Relaxed structures from a DFT study of an adlayer of Cp on Si-terminated tetragonal WSi2(112)

They can include metastable forms and reference structures, such as a clean host or a free molecule. Learned potentials proposed many of the starting structures, and made any amorphous part.

A slab (C40H40Si80W32), relaxed in rev-vdW-DF2 with the first 64 atoms held:
192
Lattice="12.8777 0 0 -0.055 12.8776 0 0 0 27.5" pbc="T T F"
Si 3.079 3.092 6
Si 9.518 3.092 6
Si 6.285 6.311 6
Si 12.723 6.311 6
Si 3.051 9.531 6
Si 9.49 9.531 6
Si 6.257 12.75 6
Si 12.696 12.75 6
Si 5.51 2.3 6.67
Si 11.949 2.3 6.67
Si 2.277 5.519 6.67
Si 8.715 5.519 6.67
Si 5.482 8.739 6.67
Si 11.921 8.739 6.67
Si 2.249 11.958 6.67
Si 8.688 11.958 6.67
W 1.479 1.485 7.322
W 7.918 1.485 7.322
W 4.685 4.705 7.322
W 11.123 4.705 7.322
W 1.451 7.924 7.322
W 7.89 7.924 7.322
W 4.657 11.144 7.322
W 11.096 11.144 7.322
Si 3.887 0.671 7.973
Si 10.326 0.671 7.973
Si 0.654 3.89 7.973
Si 7.093 3.89 7.973
Si 3.86 7.109 7.973
Si 10.299 7.109 7.973
Si 0.626 10.329 7.973
Si 7.065 10.329 7.973
Si 3.085 3.098 8.643
Si 9.524 3.098 8.643
Si 6.29 6.317 8.643
Si 12.729 6.317 8.643
Si 3.057 9.537 8.643
Si 9.496 9.537 8.643
Si 6.263 12.756 8.643
Si 12.702 12.756 8.643
W 5.493 2.283 9.294
W 11.932 2.283 9.294
W 2.26 5.503 9.294
W 8.699 5.503 9.294
W 5.465 8.722 9.294
W 11.904 8.722 9.294
W 2.232 11.941 9.294
W 8.671 11.941 9.294
Si 1.462 1.469 9.946
Si 7.901 1.469 9.946
Si 4.668 4.688 9.946
Si 11.107 4.688 9.946
Si 1.435 7.907 9.946
Si 7.874 7.907 9.946
Si 4.64 11.127 9.946
Si 11.079 11.127 9.946
Si 3.893 0.676 10.616
Si 10.332 0.676 10.616
Si 0.66 3.896 10.616
Si 7.099 3.896 10.616
Si 3.866 7.115 10.616
Si 10.304 7.115 10.616
Si 0.632 10.335 10.616
Si 7.071 10.335 10.616
W 3.085 3.102 11.262
W 9.526 3.096 11.252
W 6.292 6.317 11.261
W 12.73 6.319 11.264
W 3.057 9.541 11.262
W 9.499 9.535 11.252
W 6.265 12.755 11.262
W 12.702 12.758 11.264
Si 5.51 2.303 11.88
Si 11.955 2.294 11.888
Si 2.282 5.517 11.888
Si 8.713 5.52 11.885
Si 5.482 8.742 11.88
Si 11.927 8.733 11.888
Si 2.254 11.956 11.888
Si 8.686 11.958 11.885
Si 1.454 1.467 12.808
Si 7.887 1.46 12.782
Si 4.659 4.688 12.806
Si 11.101 4.684 12.77
Si 1.426 7.907 12.808
Si 7.861 7.898 12.781
Si 4.632 11.126 12.808
Si 11.072 11.123 12.771
W 3.911 0.698 13.13
W 10.341 0.686 13.149
W 7.117 3.905 13.132
W 3.883 7.137 13.13
W 10.315 7.124 13.149
W 7.09 10.342 13.133
W 0.64 10.355 13.15
W 0.669 3.915 13.15
Si 9.48 3.049 13.847
Si 9.453 9.487 13.848
Si 3.047 3.077 13.881
Si 6.268 6.265 13.879
Si 12.681 6.288 13.883
Si 3.02 9.516 13.881
Si 6.24 12.704 13.879
Si 12.651 12.727 13.883
Si 5.567 2.291 14.485
Si 11.917 2.404 14.499
Si 8.814 5.481 14.511
Si 2.253 5.652 14.506
Si 5.549 8.72 14.486
Si 11.886 8.846 14.499
Si 8.78 11.925 14.511
Si 2.224 12.091 14.506
H 0.412 2.001 16.306
H 7.012 2.454 16.303
H 3.717 5.628 16.338
H 0.381 8.448 16.309
H 6.987 8.895 16.308
H 3.687 12.056 16.338
H 2.771 1.665 16.395
C 12.221 2.302 16.394
C 5.908 2.399 16.383
C 9.142 5.255 16.413
H 10.24 5.384 16.36
C 2.631 5.824 16.408
H 2.73 8.107 16.394
C 12.189 8.748 16.395
C 5.883 8.83 16.385
C 9.105 11.701 16.413
H 10.203 11.826 16.364
C 2.602 12.26 16.409
H 5.55 4.64 16.474
H 5.506 11.067 16.476
H 9.193 2.994 16.667
H 12.496 4.534 16.748
H 9.146 9.441 16.676
H 12.459 10.981 16.742
C 2.392 0.77 16.887
C 5.373 3.671 16.937
C 2.357 7.211 16.887
C 5.334 10.096 16.937
C 8.819 3.949 17.036
C 8.775 10.398 17.04
H 11.483 0.262 17.075
C 12.109 3.592 17.126
H 11.456 6.708 17.083
C 12.072 10.04 17.122
H 8.574 0.9 17.161
H 8.549 7.327 17.169
H 5.745 0.318 17.289
C 11.533 1.328 17.275
C 8.501 6.251 17.315
H 5.737 6.746 17.29
C 11.502 7.775 17.278
C 8.466 12.703 17.311
C 5.504 1.373 17.375
H 2.002 3.873 17.396
C 1.989 4.96 17.427
C 5.484 7.799 17.373
H 1.958 10.313 17.395
C 1.952 11.4 17.426
C 1.681 0.706 18.044
C 1.649 7.141 18.046
C 4.751 3.408 18.119
C 4.707 9.826 18.115
C 8.099 4.158 18.169
C 8.054 10.614 18.171
C 11.473 3.374 18.309
C 7.892 5.587 18.336
C 11.433 9.825 18.303
C 7.852 12.044 18.333
C 4.847 1.986 18.397
C 11.116 1.968 18.401
C 1.417 5.748 18.379
C 4.814 8.404 18.392
C 11.079 8.419 18.4
C 1.383 12.192 18.376
H 1.336 1.556 18.635
H 1.3 7.989 18.638
H 7.726 3.388 18.844
H 4.268 4.141 18.765
H 7.677 9.848 18.849
H 4.213 10.554 18.759
H 11.188 10.585 19.046
H 11.231 4.131 19.055
H 7.327 6.045 19.148
H 7.288 12.508 19.142
H 10.595 1.507 19.241
H 0.854 5.398 19.244
H 10.556 7.96 19.24
H 0.816 11.846 19.24
H 4.426 1.492 19.272
H 4.394 7.906 19.265

A slab (C40H40Si80W32), relaxed in rev-vdW-DF2 with the first 64 atoms held:
192
Lattice="12.8777 0 0 -0.055 12.8776 0 0 0 27.5" pbc="T T F"
Si 3.079 3.092 6
Si 9.518 3.092 6
Si 6.285 6.311 6
Si 12.723 6.311 6
Si 3.051 9.531 6
Si 9.49 9.531 6
Si 6.257 12.75 6
Si 12.696 12.75 6
Si 5.51 2.3 6.67
Si 11.949 2.3 6.67
Si 2.277 5.519 6.67
Si 8.715 5.519 6.67
Si 5.482 8.739 6.67
Si 11.921 8.739 6.67
Si 2.249 11.958 6.67
Si 8.688 11.958 6.67
W 1.479 1.485 7.322
W 7.918 1.485 7.322
W 4.685 4.705 7.322
W 11.123 4.705 7.322
W 1.451 7.924 7.322
W 7.89 7.924 7.322
W 4.657 11.144 7.322
W 11.096 11.144 7.322
Si 3.887 0.671 7.973
Si 10.326 0.671 7.973
Si 0.654 3.89 7.973
Si 7.093 3.89 7.973
Si 3.86 7.109 7.973
Si 10.299 7.109 7.973
Si 0.626 10.329 7.973
Si 7.065 10.329 7.973
Si 3.085 3.098 8.643
Si 9.524 3.098 8.643
Si 6.29 6.317 8.643
Si 12.729 6.317 8.643
Si 3.057 9.537 8.643
Si 9.496 9.537 8.643
Si 6.263 12.756 8.643
Si 12.702 12.756 8.643
W 5.493 2.283 9.294
W 11.932 2.283 9.294
W 2.26 5.503 9.294
W 8.699 5.503 9.294
W 5.465 8.722 9.294
W 11.904 8.722 9.294
W 2.232 11.941 9.294
W 8.671 11.941 9.294
Si 1.462 1.469 9.946
Si 7.901 1.469 9.946
Si 4.668 4.688 9.946
Si 11.107 4.688 9.946
Si 1.435 7.907 9.946
Si 7.874 7.907 9.946
Si 4.64 11.127 9.946
Si 11.079 11.127 9.946
Si 3.893 0.676 10.616
Si 10.332 0.676 10.616
Si 0.66 3.896 10.616
Si 7.099 3.896 10.616
Si 3.866 7.115 10.616
Si 10.304 7.115 10.616
Si 0.632 10.335 10.616
Si 7.071 10.335 10.616
W 3.084 3.103 11.261
W 9.526 3.096 11.253
W 6.292 6.317 11.261
W 12.729 6.32 11.265
W 3.057 9.541 11.261
W 9.498 9.536 11.253
W 6.264 12.756 11.262
W 12.702 12.758 11.264
Si 5.51 2.303 11.88
Si 11.953 2.295 11.888
Si 2.282 5.517 11.888
Si 8.713 5.52 11.885
Si 5.482 8.742 11.88
Si 11.926 8.734 11.887
Si 2.254 11.956 11.887
Si 8.685 11.959 11.885
Si 1.454 1.468 12.805
Si 7.887 1.461 12.783
Si 4.658 4.688 12.808
Si 11.1 4.686 12.769
Si 1.425 7.907 12.807
Si 7.86 7.9 12.781
Si 4.631 11.128 12.807
Si 11.071 11.124 12.771
W 3.909 0.699 13.131
W 10.341 0.686 13.149
W 7.117 3.905 13.132
W 3.882 7.137 13.13
W 10.314 7.126 13.149
W 7.088 10.344 13.132
W 0.641 10.355 13.149
W 0.668 3.916 13.151
Si 9.48 3.05 13.848
Si 9.449 9.492 13.85
Si 3.043 3.079 13.882
Si 6.266 6.268 13.878
Si 12.676 6.29 13.885
Si 3.018 9.517 13.881
Si 6.236 12.709 13.881
Si 12.65 12.727 13.882
Si 5.551 2.307 14.485
Si 11.916 2.405 14.499
Si 8.807 5.489 14.51
Si 2.239 5.669 14.505
Si 5.535 8.733 14.485
Si 11.876 8.859 14.497
Si 8.762 11.939 14.51
Si 2.221 12.093 14.505
H 0.409 2.014 16.313
H 6.99 2.464 16.31
H 3.687 5.617 16.349
H 0.363 8.466 16.313
H 6.973 8.904 16.309
H 3.682 12.066 16.337
H 2.748 1.669 16.393
C 12.212 2.294 16.397
C 5.885 2.433 16.384
H 5.575 4.683 16.42
C 9.135 5.267 16.412
H 10.234 5.381 16.36
C 2.604 5.834 16.408
H 2.74 8.115 16.398
C 5.869 8.841 16.384
C 12.173 8.771 16.394
C 9.067 11.73 16.416
H 10.162 11.878 16.383
C 2.596 12.263 16.407
H 5.497 11.081 16.481
H 9.154 3.007 16.682
H 9.149 9.472 16.691
H 12.459 11.005 16.719
H 12.438 4.526 16.784
C 2.379 0.771 16.889
C 5.373 3.729 16.905
C 2.348 7.224 16.886
C 5.325 10.108 16.94
H 11.513 0.231 17.046
C 8.795 3.969 17.045
C 8.757 10.424 17.047
H 8.486 0.922 17.147
C 12.069 3.571 17.145
H 11.421 6.744 17.098
C 12.065 10.071 17.108
H 8.571 7.352 17.155
H 5.667 0.377 17.337
C 11.536 1.295 17.258
C 8.508 6.278 17.309
H 5.718 6.756 17.285
C 11.479 7.812 17.285
C 8.399 12.724 17.301
C 5.45 1.44 17.396
H 1.932 3.893 17.384
C 1.933 4.979 17.415
C 5.469 7.81 17.372
H 1.968 10.312 17.393
C 1.957 11.398 17.427
C 1.622 7.165 18.034
C 1.677 0.701 18.051
C 4.734 3.507 18.087
C 4.703 9.839 18.121
C 8.078 4.197 18.176
C 8.024 10.633 18.171
C 11.429 3.325 18.319
C 7.891 5.629 18.334
C 11.426 9.872 18.292
C 7.79 12.06 18.321
C 11.097 1.911 18.39
C 4.797 2.09 18.398
C 1.36 5.775 18.359
C 4.807 8.416 18.395
C 11.062 8.469 18.402
C 1.392 12.185 18.383
H 1.331 1.548 18.645
H 1.279 8.017 18.623
H 4.261 4.264 18.711
H 4.216 10.568 18.768
H 7.693 3.436 18.857
H 7.658 9.863 18.852
H 11.185 10.639 19.028
H 11.165 4.067 19.073
H 7.335 6.101 19.144
H 7.208 12.516 19.122
H 10.578 1.428 19.218
H 0.778 5.433 19.215
H 10.534 8.022 19.245
H 4.357 1.626 19.279
H 4.388 7.917 19.268
H 0.834 11.834 19.251

A slab (C40H40Si80W32), relaxed in rev-vdW-DF2 with the first 64 atoms held:
192
Lattice="12.8777 0 0 -0.055 12.8776 0 0 0 27.5" pbc="T T F"
Si 3.079 3.092 6
Si 9.518 3.092 6
Si 6.285 6.311 6
Si 12.723 6.311 6
Si 3.051 9.531 6
Si 9.49 9.531 6
Si 6.257 12.75 6
Si 12.696 12.75 6
Si 5.51 2.3 6.67
Si 11.949 2.3 6.67
Si 2.277 5.519 6.67
Si 8.715 5.519 6.67
Si 5.482 8.739 6.67
Si 11.921 8.739 6.67
Si 2.249 11.958 6.67
Si 8.688 11.958 6.67
W 1.479 1.485 7.322
W 7.918 1.485 7.322
W 4.685 4.705 7.322
W 11.123 4.705 7.322
W 1.451 7.924 7.322
W 7.89 7.924 7.322
W 4.657 11.144 7.322
W 11.096 11.144 7.322
Si 3.887 0.671 7.973
Si 10.326 0.671 7.973
Si 0.654 3.89 7.973
Si 7.093 3.89 7.973
Si 3.86 7.109 7.973
Si 10.299 7.109 7.973
Si 0.626 10.329 7.973
Si 7.065 10.329 7.973
Si 3.085 3.098 8.643
Si 9.524 3.098 8.643
Si 6.29 6.317 8.643
Si 12.729 6.317 8.643
Si 3.057 9.537 8.643
Si 9.496 9.537 8.643
Si 6.263 12.756 8.643
Si 12.702 12.756 8.643
W 5.493 2.283 9.294
W 11.932 2.283 9.294
W 2.26 5.503 9.294
W 8.699 5.503 9.294
W 5.465 8.722 9.294
W 11.904 8.722 9.294
W 2.232 11.941 9.294
W 8.671 11.941 9.294
Si 1.462 1.469 9.946
Si 7.901 1.469 9.946
Si 4.668 4.688 9.946
Si 11.107 4.688 9.946
Si 1.435 7.907 9.946
Si 7.874 7.907 9.946
Si 4.64 11.127 9.946
Si 11.079 11.127 9.946
Si 3.893 0.676 10.616
Si 10.332 0.676 10.616
Si 0.66 3.896 10.616
Si 7.099 3.896 10.616
Si 3.866 7.115 10.616
Si 10.304 7.115 10.616
Si 0.632 10.335 10.616
Si 7.071 10.335 10.616
W 3.084 3.102 11.262
W 9.526 3.097 11.253
W 6.292 6.317 11.262
W 12.73 6.32 11.264
W 3.057 9.541 11.262
W 9.498 9.535 11.252
W 6.265 12.756 11.261
W 12.702 12.759 11.265
Si 5.509 2.304 11.88
Si 11.954 2.295 11.888
Si 2.282 5.517 11.888
Si 8.713 5.52 11.885
Si 5.482 8.742 11.88
Si 11.927 8.734 11.888
Si 2.254 11.956 11.888
Si 8.685 11.959 11.885
Si 1.453 1.469 12.808
Si 7.887 1.461 12.781
Si 4.658 4.689 12.807
Si 11.099 4.685 12.771
Si 1.426 7.908 12.807
Si 7.859 7.899 12.781
Si 4.631 11.128 12.807
Si 11.072 11.124 12.77
W 3.91 0.698 13.13
W 10.341 0.687 13.149
W 0.668 3.916 13.149
W 7.116 3.905 13.132
W 3.882 7.137 13.13
W 10.313 7.125 13.149
W 7.09 10.344 13.132
W 0.64 10.355 13.15
Si 9.476 3.053 13.849
Si 9.452 9.489 13.847
Si 3.046 3.077 13.881
Si 6.263 6.269 13.881
Si 12.677 6.29 13.882
Si 3.017 9.518 13.882
Si 6.239 12.706 13.879
Si 12.648 12.729 13.885
Si 5.569 2.288 14.485
Si 11.902 2.42 14.498
Si 8.791 5.501 14.509
Si 2.246 5.658 14.505
Si 5.529 8.74 14.485
Si 11.885 8.849 14.499
Si 8.782 11.927 14.511
Si 2.212 12.107 14.505
H 0.384 2.026 16.317
H 7.001 2.466 16.314
H 3.708 5.632 16.337
H 0.379 8.453 16.308
H 6.966 8.908 16.309
H 3.667 12.08 16.348
H 2.746 1.686 16.392
C 12.196 2.337 16.395
C 5.897 2.391 16.386
C 9.101 5.285 16.414
H 10.198 5.415 16.376
C 2.622 5.832 16.407
H 2.728 8.115 16.384
C 12.184 8.74 16.395
C 5.861 8.86 16.384
H 5.516 11.103 16.45
C 9.113 11.697 16.413
H 10.211 11.816 16.36
C 2.581 12.281 16.408
H 5.5 4.624 16.498
H 9.153 3.026 16.681
H 12.491 4.572 16.709
H 9.145 9.436 16.669
H 12.43 10.971 16.777
C 2.365 0.792 16.882
C 5.336 3.646 16.949
C 2.355 7.221 16.881
C 5.332 10.14 16.923
C 8.775 3.982 17.042
C 8.779 10.394 17.037
H 11.433 0.317 17.11
C 12.092 3.642 17.103
H 11.473 6.683 17.05
C 12.054 10.02 17.142
H 8.592 0.897 17.169
H 8.5 7.361 17.155
H 5.77 0.298 17.273
C 11.496 1.386 17.291
C 8.451 6.285 17.306
H 5.677 6.787 17.308
C 11.506 7.748 17.262
C 8.482 12.7 17.316
C 5.506 1.348 17.365
H 1.987 3.887 17.403
C 1.98 4.974 17.43
C 5.445 7.846 17.383
H 1.935 10.335 17.391
C 1.925 11.421 17.421
C 1.645 0.727 18.035
C 1.651 7.159 18.043
C 4.712 3.361 18.125
C 4.704 9.893 18.105
C 8.049 4.197 18.17
C 8.061 10.61 18.169
C 11.45 3.452 18.286
C 7.838 5.626 18.327
C 11.418 9.78 18.32
C 7.867 12.041 18.336
C 4.832 1.938 18.389
C 11.08 2.051 18.403
C 1.416 5.767 18.382
C 11.077 8.369 18.394
C 4.789 8.473 18.397
C 1.348 12.213 18.366
H 1.296 1.577 18.623
H 1.307 8.01 18.633
H 4.222 10.635 18.742
H 7.674 3.43 18.848
H 4.214 4.081 18.775
H 7.681 9.844 18.845
H 11.211 4.225 19.017
H 7.268 6.088 19.133
H 11.165 10.525 19.074
H 7.306 12.505 19.147
H 10.55 1.61 19.248
H 10.559 7.892 19.226
H 0.775 11.867 19.226
H 4.416 1.429 19.259
H 0.854 5.423 19.25
H 4.361 7.989 19.274

A slab (C40H40Si80W32), relaxed in rev-vdW-DF2 with the first 64 atoms held:
192
Lattice="12.8777 0 0 -0.055 12.8776 0 0 0 27.5" pbc="T T F"
Si 3.079 3.092 6
Si 9.518 3.092 6
Si 6.285 6.311 6
Si 12.723 6.311 6
Si 3.051 9.531 6
Si 9.49 9.531 6
Si 6.257 12.75 6
Si 12.696 12.75 6
Si 5.51 2.3 6.67
Si 11.949 2.3 6.67
Si 2.277 5.519 6.67
Si 8.715 5.519 6.67
Si 5.482 8.739 6.67
Si 11.921 8.739 6.67
Si 2.249 11.958 6.67
Si 8.688 11.958 6.67
W 1.479 1.485 7.322
W 7.918 1.485 7.322
W 4.685 4.705 7.322
W 11.123 4.705 7.322
W 1.451 7.924 7.322
W 7.89 7.924 7.322
W 4.657 11.144 7.322
W 11.096 11.144 7.322
Si 3.887 0.671 7.973
Si 10.326 0.671 7.973
Si 0.654 3.89 7.973
Si 7.093 3.89 7.973
Si 3.86 7.109 7.973
Si 10.299 7.109 7.973
Si 0.626 10.329 7.973
Si 7.065 10.329 7.973
Si 3.085 3.098 8.643
Si 9.524 3.098 8.643
Si 6.29 6.317 8.643
Si 12.729 6.317 8.643
Si 3.057 9.537 8.643
Si 9.496 9.537 8.643
Si 6.263 12.756 8.643
Si 12.702 12.756 8.643
W 5.493 2.283 9.294
W 11.932 2.283 9.294
W 2.26 5.503 9.294
W 8.699 5.503 9.294
W 5.465 8.722 9.294
W 11.904 8.722 9.294
W 2.232 11.941 9.294
W 8.671 11.941 9.294
Si 1.462 1.469 9.946
Si 7.901 1.469 9.946
Si 4.668 4.688 9.946
Si 11.107 4.688 9.946
Si 1.435 7.907 9.946
Si 7.874 7.907 9.946
Si 4.64 11.127 9.946
Si 11.079 11.127 9.946
Si 3.893 0.676 10.616
Si 10.332 0.676 10.616
Si 0.66 3.896 10.616
Si 7.099 3.896 10.616
Si 3.866 7.115 10.616
Si 10.304 7.115 10.616
Si 0.632 10.335 10.616
Si 7.071 10.335 10.616
W 6.293 6.317 11.245
W 3.086 3.101 11.261
W 9.528 3.1 11.268
W 12.726 6.322 11.26
W 3.057 9.538 11.262
W 9.496 9.536 11.265
W 6.265 12.755 11.255
W 12.702 12.758 11.263
Si 5.511 2.3 11.883
Si 11.956 2.292 11.883
Si 2.277 5.524 11.878
Si 8.706 5.526 11.91
Si 5.483 8.743 11.882
Si 11.924 8.733 11.889
Si 2.253 11.956 11.883
Si 8.689 11.954 11.887
Si 1.455 1.466 12.802
Si 7.892 1.469 12.776
Si 4.651 4.685 12.777
Si 11.12 4.684 12.756
Si 1.424 7.907 12.815
Si 7.864 7.892 12.799
Si 4.629 11.119 12.8
Si 11.067 11.126 12.791
W 3.91 0.691 13.13
W 10.344 0.696 13.15
W 0.677 3.917 13.129
W 7.105 3.908 13.139
W 3.879 7.13 13.121
W 7.083 10.344 13.147
W 0.644 10.358 13.14
W 10.322 7.12 13.17
Si 6.255 6.25 13.837
Si 3.055 3.062 13.877
Si 9.488 3.059 13.882
Si 12.697 6.289 13.879
Si 3.028 9.495 13.881
Si 9.438 9.499 13.883
Si 6.22 12.715 13.857
Si 12.662 12.73 13.886
Si 5.556 2.31 14.499
Si 11.972 2.375 14.488
Si 2.321 5.552 14.488
Si 5.585 8.664 14.497
Si 11.859 8.893 14.49
Si 2.266 12.018 14.496
Si 8.666 12.054 14.501
Si 8.924 5.44 14.574
H 7.284 5.338 16.171
H 0.583 2.34 16.268
H 6.999 2.278 16.319
H 12.463 4.832 16.326
H 3.794 5.781 16.292
H 10.057 11.612 16.302
H 3.724 12.012 16.318
H 2.71 1.553 16.406
C 5.904 2.148 16.398
C 12.374 2.544 16.363
C 8.364 5.356 16.443
C 2.691 5.737 16.384
H 2.344 7.987 16.364
H 0.303 8.541 16.384
C 5.887 8.605 16.415
H 6.986 8.706 16.353
C 12.13 8.888 16.394
C 9.007 11.971 16.396
C 2.627 12.153 16.393
H 9.473 1.313 16.639
H 12.482 11.134 16.583
H 5.378 10.788 16.808
H 5.926 12.784 16.759
C 2.373 0.642 16.898
H 8.531 3.127 16.941
C 12.144 3.936 16.854
C 2.152 7.038 16.867
H 5.824 6.412 17.044
C 11.993 10.249 16.983
C 9.018 0.422 17.06
C 5.625 0.874 17.104
H 5.331 4.255 17.082
H 11.177 6.954 17.128
H 8.513 7.535 17.103
C 5.266 9.756 17.127
C 5.504 7.431 17.24
H 8.162 10.011 17.18
C 5.306 3.187 17.283
C 8.529 4.149 17.306
C 11.296 8.027 17.264
C 8.268 11.082 17.322
H 11.806 0.599 17.404
C 11.8 1.686 17.429
H 2.506 3.704 17.392
C 2.273 4.765 17.422
C 8.535 6.49 17.393
H 2.091 10.166 17.37
C 2.05 11.251 17.421
C 1.499 6.833 18.044
C 1.718 0.535 18.084
C 11.549 3.873 18.071
C 11.196 10.171 18.082
C 8.357 0.304 18.243
C 4.61 9.294 18.226
C 4.977 1.14 18.267
C 4.768 7.852 18.301
C 10.757 8.797 18.25
C 11.334 2.481 18.428
C 4.768 2.575 18.372
C 1.592 5.429 18.396
C 7.871 11.803 18.405
C 1.499 12.007 18.409
C 8.63 4.545 18.599
H 0.992 7.593 18.641
H 1.375 1.362 18.704
H 11.284 4.729 18.69
C 8.649 5.996 18.654
H 10.899 11.002 18.722
H 8.15 1.111 18.946
H 4.054 9.902 18.938
H 4.656 0.404 19.005
H 10.094 8.453 19.043
H 4.352 7.215 19.081
H 4.257 3.075 19.195
H 10.858 2.135 19.346
H 1.151 4.979 19.284
H 7.313 11.416 19.259
H 0.986 11.626 19.292
H 8.712 3.887 19.463
H 8.723 6.583 19.569

A slab (C45H45Si80W32), relaxed in rev-vdW-DF2 with the first 64 atoms held:
202
Lattice="12.8777 0 0 -0.055 12.8776 0 0 0 27.5" pbc="T T F"
Si 3.079 3.092 6
Si 9.518 3.092 6
Si 6.285 6.311 6
Si 12.723 6.311 6
Si 3.051 9.531 6
Si 9.49 9.531 6
Si 6.257 12.75 6
Si 12.696 12.75 6
Si 5.51 2.3 6.67
Si 11.949 2.3 6.67
Si 2.277 5.519 6.67
Si 8.715 5.519 6.67
Si 5.482 8.739 6.67
Si 11.921 8.739 6.67
Si 2.249 11.958 6.67
Si 8.688 11.958 6.67
W 1.479 1.485 7.322
W 7.918 1.485 7.322
W 4.685 4.705 7.322
W 11.123 4.705 7.322
W 1.451 7.924 7.322
W 7.89 7.924 7.322
W 4.657 11.144 7.322
W 11.096 11.144 7.322
Si 3.887 0.671 7.973
Si 10.326 0.671 7.973
Si 0.654 3.89 7.973
Si 7.093 3.89 7.973
Si 3.86 7.109 7.973
Si 10.299 7.109 7.973
Si 0.626 10.329 7.973
Si 7.065 10.329 7.973
Si 3.085 3.098 8.643
Si 9.524 3.098 8.643
Si 6.29 6.317 8.643
Si 12.729 6.317 8.643
Si 3.057 9.537 8.643
Si 9.496 9.537 8.643
Si 6.263 12.756 8.643
Si 12.702 12.756 8.643
W 5.493 2.283 9.294
W 11.932 2.283 9.294
W 2.26 5.503 9.294
W 8.699 5.503 9.294
W 5.465 8.722 9.294
W 11.904 8.722 9.294
W 2.232 11.941 9.294
W 8.671 11.941 9.294
Si 1.462 1.469 9.946
Si 7.901 1.469 9.946
Si 4.668 4.688 9.946
Si 11.107 4.688 9.946
Si 1.435 7.907 9.946
Si 7.874 7.907 9.946
Si 4.64 11.127 9.946
Si 11.079 11.127 9.946
Si 3.893 0.676 10.616
Si 10.332 0.676 10.616
Si 0.66 3.896 10.616
Si 7.099 3.896 10.616
Si 3.866 7.115 10.616
Si 10.304 7.115 10.616
Si 0.632 10.335 10.616
Si 7.071 10.335 10.616
W 6.266 12.76 11.248
W 3.087 3.096 11.261
W 9.518 3.082 11.262
W 6.281 6.313 11.297
W 12.724 6.323 11.263
W 3.065 9.522 11.259
W 9.502 9.536 11.268
W 12.686 12.774 11.315
Si 5.511 2.308 11.907
Si 11.934 2.265 11.875
Si 2.28 5.529 11.896
Si 8.701 5.518 11.893
Si 11.916 8.756 11.896
Si 8.696 11.937 11.908
Si 2.264 11.975 11.884
Si 5.446 8.712 12.032
Si 7.924 7.923 12.631
Si 1.462 1.49 12.738
Si 7.91 1.455 12.719
Si 4.67 4.649 12.686
Si 11.069 4.686 12.719
Si 4.679 11.121 12.747
Si 1.423 7.898 12.775
Si 11.082 11.137 12.827
W 3.909 0.706 13.131
W 0.653 3.943 13.088
W 10.318 7.125 13.145
W 7.128 10.324 13.141
W 0.646 10.351 13.107
W 7.124 3.922 13.181
W 3.839 7.04 13.238
W 10.292 0.688 13.3
Si 12.678 6.276 13.85
Si 2.973 9.715 13.79
Si 6.187 12.72 13.81
Si 3.067 3.03 13.855
Si 9.467 3.037 13.857
Si 6.341 6.31 13.889
Si 9.514 9.491 13.871
Si 12.779 12.611 13.962
Si 11.916 2.57 14.331
Si 2.354 5.309 14.532
Si 9.041 5.405 14.531
Si 12.071 8.7 14.542
Si 2.366 11.97 14.549
Si 8.478 12.016 14.547
Si 5.781 2.238 14.607
H 4.715 6.275 14.634
Si 6.628 8.534 14.974
C 3.709 8.581 15.084
C 10.801 0.259 15.687
C 12.331 0.342 15.711
H 5.123 10.105 15.65
C 4.949 9.025 15.821
H 10.587 4.518 15.939
H 1.732 8.104 15.855
H 10.422 12.122 15.911
C 12.517 1.822 16.019
H 8.592 7.52 15.966
C 2.774 8.302 16.087
H 5.709 11.901 16.106
H 0.645 2.178 16.246
H 1.33 6.446 16.211
H 7.965 0.427 16.291
C 9.708 5.083 16.327
H 0.169 9.86 16.304
H 12.629 4.466 16.356
C 1.786 5.455 16.398
H 2.868 1.46 16.513
H 3.803 3.664 16.478
C 7.656 7.837 16.471
C 12.265 9.085 16.477
H 3.647 11.738 16.532
C 2.584 12.06 16.518
C 7.945 12.203 16.46
H 12.719 12.592 16.511
H 4.848 1.183 16.568
C 5.465 2.1 16.556
H 10.479 10.491 16.567
C 10.386 1.281 16.673
H 6.577 5.815 16.671
H 10.867 6.988 16.784
C 6.54 11.836 16.808
C 11.406 2.131 16.936
C 0.656 4.648 16.926
C 2.496 0.58 17.028
C 4.677 3.284 17
H 8.388 3.352 16.982
H 9.4 1.392 17.11
C 6.921 6.734 17.147
C 11.12 9.803 17.106
C 10.252 6.18 17.167
C 4.63 8.858 17.239
C 8.967 4.221 17.275
C 3.331 8.445 17.382
H 8.477 9.721 17.401
C 2.722 5.548 17.546
H 3.695 6.028 17.497
H 1.751 10.18 17.521
C 1.817 11.259 17.514
C 6.504 1.974 17.623
H 11.344 2.998 17.591
H 0.717 7.524 17.561
C 12.765 8.221 17.598
C 7.937 8.796 17.551
H 7.216 1.169 17.737
C 8.655 12.024 17.771
H 9.714 12.19 17.943
H 5.311 9.132 18.036
C 6.434 11.593 18.139
C 1.763 0.572 18.173
C 5.2 3.769 18.159
C 0.886 4.358 18.234
H 2.808 8.281 18.322
C 11.031 9.47 18.42
C 9.12 4.725 18.527
C 9.924 5.934 18.462
C 6.801 7.041 18.471
C 1.322 12.086 18.476
C 6.306 2.934 18.56
C 2.174 4.906 18.614
H 1.48 1.454 18.748
H 4.835 4.62 18.725
C 7.444 8.314 18.726
C 12.063 8.503 18.726
H 5.51 11.384 18.678
C 7.747 11.715 18.736
H 0.206 3.834 18.906
H 10.295 9.851 19.127
H 6.321 6.421 19.228
H 10.206 6.544 19.319
H 0.73 11.772 19.336
H 8.692 4.318 19.442
H 6.872 3.042 19.483
H 2.628 4.793 19.598
H 12.242 8.058 19.705
H 7.498 8.806 19.698
H 7.973 11.566 19.792
